Relaxed crystal structures

CoSi (P213), relaxed in r2SCANh:
{"group": "P2_13", "cell": {"a": 4.36}, "sites": [["Co", "4a", 0.1045, 0.1045, 0.1045], ["Si", "4a", 0.4066, 0.4066, 0.4066]]}
